Relaxed crystal structures

Ni (Fm-3m), relaxed in r2SCAN:
{"group": "Fm-3m", "cell": {"a": 3.478}, "sites": [["Ni", "4a", 0, 0, 0]]}
